Relaxed structures: I4/mmm TiGa3(001) on Im-3m W(110)

3 cells of TiGa3(001) on 6 of W(110), with [110] along [1-1-1]; the film is strained by +3.1% and −2.8% in the plane and +0.1% along its normal. The learned potential PET-MAD placed the film on the substrate, for up to three pairs of terminations. DFT then relaxed up to 6 Å on each side of the interface, with the rest of the substrate held and the rest of the film rigid, and the same atoms of each slab alone.

The interface (27 Ga, 9 Ti and 36 W atoms), relaxed in r2SCAN+rVV10:
72
Lattice="5.4713 0 0 -2.7356 7.7376 0 0 0 38.4" pbc="T T F"
W 0.913 1.292 7.109
W 3.648 1.292 7.109
W 0.001 3.872 7.109
W 2.737 3.872 7.109
W -0.911 6.451 7.109
W 1.825 6.451 7.109
W 0.001 0.001 9.26
W 2.737 0.001 9.26
W -0.911 2.58 9.26
W 1.825 2.58 9.26
W -1.823 5.16 9.26
W 0.913 5.16 9.26
W 0.912 1.29 11.488
W 3.648 1.29 11.488
W 0 3.869 11.488
W 2.736 3.869 11.488
W -0.912 6.448 11.488
W 1.824 6.448 11.488
W 5.47 0 13.723
W -0.91 2.577 13.72
W 1.821 2.581 13.72
W -1.825 5.16 13.721
W 0.912 5.159 13.723
W 0 7.735 13.721
W 0.928 1.284 15.951
W 3.648 1.282 15.953
W -0.017 3.874 15.951
W 2.734 3.876 15.952
W -0.912 6.448 15.963
W 1.823 6.448 15.958
W 0.042 0.026 18.146
W 1.844 2.602 18.142
W 4.536 2.557 18.139
W 0.869 5.132 18.144
W 3.613 5.179 18.236
W 0.034 7.716 18.237
Ga 1.822 6.445 20.211
Ga 1.233 1.295 20.295
Ga -0.308 3.859 20.289
Ti 3.942 1.301 20.479
Ti 2.455 3.855 20.476
Ti -0.915 6.446 20.555
Ga 0.429 0.021 22.693
Ga 0.451 2.578 22.703
Ga 0.479 5.135 22.694
Ga 3.207 5.191 22.683
Ga 0.436 7.702 22.681
Ga 3.187 2.577 22.764
Ga -0.913 6.447 24.83
Ti 1.804 1.29 24.878
Ga 4.539 1.285 24.861
Ti -0.895 3.866 24.879
Ga 1.84 3.87 24.862
Ti 1.822 6.446 24.869
Ga 0.456 0 27.049
Ga 3.192 2.58 27.049
Ga 0.456 5.159 27.049
Ga 3.19 0 27.053
Ga 0.454 2.579 27.053
Ga 3.19 5.158 27.053
Ti 4.554 1.285 29.149
Ti 1.818 3.864 29.149
Ti -0.917 6.443 29.149
Ga 1.822 1.286 29.261
Ga -0.914 3.865 29.261
Ga 1.822 6.444 29.261
Ga 0.451 0.001 31.378
Ga 0.455 2.578 31.376
Ga 3.186 2.58 31.378
Ga 0.451 5.16 31.378
Ga 3.19 5.157 31.376
Ga 0.455 7.737 31.376

The strained slab of I4/mmm TiGa3(001) alone (27 Ga and 9 Ti atoms), relaxed in r2SCAN+rVV10:
36
Lattice="5.4713 0 0 -2.7356 7.7376 0 0 0 25.6" pbc="T T F"
Ga 1.826 1.281 7.228
Ga -0.911 3.86 7.228
Ga 1.824 6.439 7.23
Ti 4.561 1.281 7.579
Ti 1.824 3.86 7.579
Ti -0.912 6.439 7.58
Ga 0.457 2.573 9.637
Ga 3.193 2.575 9.647
Ga 0.455 5.153 9.648
Ga 3.191 5.153 9.638
Ga -2.279 7.733 9.649
Ga 0.456 7.732 9.638
Ga 4.557 1.287 11.779
Ga 1.821 3.866 11.779
Ga -0.913 6.445 11.781
Ti 1.821 1.287 11.868
Ti -0.914 3.866 11.868
Ti 1.822 6.445 11.868
Ga 0.456 0.002 14.022
Ga 3.19 0.001 14.026
Ga 0.454 2.58 14.026
Ga 3.192 2.581 14.022
Ga 0.456 5.16 14.022
Ga 3.19 5.159 14.026
Ti 4.554 1.286 16.122
Ti 1.818 3.865 16.122
Ti -0.917 6.444 16.122
Ga 1.822 1.287 16.233
Ga -0.914 3.866 16.233
Ga 1.822 6.445 16.233
Ga 3.19 0 18.349
Ga 0.455 2.579 18.349
Ga 3.19 5.159 18.349
Ga 0.451 0.002 18.351
Ga 3.186 2.581 18.351
Ga 0.451 5.161 18.351

The interface (27 Ga, 9 Ti and 36 W atoms), relaxed in r2SCAN+rVV10:
72
Lattice="5.4713 0 0 -2.7356 7.7376 0 0 0 38.4" pbc="T T F"
W 0.913 1.292 7.051
W 3.648 1.292 7.051
W 0.001 3.872 7.051
W 2.737 3.872 7.051
W -0.911 6.451 7.051
W 1.825 6.451 7.051
W 0.001 0.001 9.202
W 2.737 0.001 9.202
W -0.911 2.58 9.202
W 1.825 2.58 9.202
W -1.823 5.16 9.202
W 0.913 5.16 9.202
W 0.912 1.29 11.43
W 3.648 1.29 11.43
W 0 3.869 11.43
W 2.736 3.869 11.43
W -0.912 6.448 11.43
W 1.824 6.448 11.43
W -0.911 2.578 13.661
W 1.823 2.581 13.661
W 0.91 5.163 13.664
W 3.645 5.163 13.663
W -2.734 7.734 13.665
W 0.003 7.734 13.663
W 0.919 1.271 15.886
W 3.652 1.28 15.878
W -0.008 3.89 15.886
W 2.73 3.881 15.878
W -0.912 6.449 15.916
W 1.824 6.449 15.932
W -0.905 2.581 18.028
W 1.815 2.579 18.028
W 2.795 0.026 18.144
W 3.588 5.135 18.145
W 0.055 0.029 18.159
W 0.856 5.132 18.16
Ga 1.717 1.275 20.342
Ga 4.412 1.302 20.338
Ga -0.794 3.89 20.34
Ga 1.983 3.864 20.336
Ga -0.912 6.451 20.287
Ga 1.824 6.451 20.307
Ti 0.413 0 22.425
Ti 0.506 5.166 22.425
Ga 3.155 0.005 22.499
Ga 0.461 2.583 22.499
Ti 3.197 2.583 22.456
Ga 3.235 5.161 22.499
Ga 1.818 1.294 24.633
Ga 4.558 1.292 24.639
Ga -0.898 3.873 24.633
Ga 1.834 3.875 24.639
Ga -0.908 6.452 24.634
Ga 1.828 6.452 24.62
Ti 3.195 0.004 26.765
Ti 0.46 2.584 26.765
Ti 3.195 5.163 26.765
Ga 0.461 0.004 26.886
Ga 3.196 2.583 26.886
Ga 0.461 5.162 26.886
Ga 1.831 1.29 29.018
Ga 4.566 1.292 29.015
Ga -0.905 3.869 29.018
Ga 1.831 3.871 29.015
Ga 1.831 6.449 29.018
Ga -0.905 6.45 29.015
Ti 3.198 2.573 31.105
Ti 0.462 5.152 31.105
Ti -2.273 7.732 31.105
Ga 0.462 2.571 31.413
Ga 3.198 5.15 31.413
Ga 0.462 7.729 31.413

The strained slab of I4/mmm TiGa3(001) alone (27 Ga and 9 Ti atoms), relaxed in r2SCAN+rVV10:
36
Lattice="5.4713 0 0 -2.7356 7.7376 0 0 0 25.6" pbc="T T F"
Ga 1.826 1.302 7.26
Ga 4.562 1.302 7.269
Ga -0.909 3.881 7.26
Ga 1.827 3.881 7.268
Ga -0.91 6.46 7.269
Ga 1.826 6.461 7.26
Ti 0.458 0.012 9.407
Ga 3.194 0.012 9.415
Ga 0.459 2.591 9.415
Ti 3.194 2.591 9.407
Ti 0.458 5.171 9.406
Ga 3.194 5.17 9.415
Ga 1.826 1.301 11.563
Ga 4.562 1.301 11.569
Ga -0.91 3.88 11.563
Ga 1.826 3.88 11.568
Ga -0.909 6.459 11.569
Ga 1.826 6.459 11.563
Ti 3.193 0.011 13.705
Ti 0.457 2.59 13.705
Ti 3.193 5.169 13.705
Ga 0.458 0.01 13.826
Ga 3.194 2.589 13.826
Ga 0.458 5.168 13.826
Ga 1.829 1.297 15.957
Ga 4.564 1.299 15.955
Ga -0.907 3.876 15.957
Ga 1.828 3.878 15.955
Ga -0.908 6.457 15.955
Ga 1.828 6.455 15.957
Ti 0.46 0.001 18.045
Ti 3.195 2.58 18.045
Ti 0.46 5.159 18.045
Ga 0.46 2.577 18.353
Ga 3.195 5.156 18.353
Ga 0.46 7.736 18.353
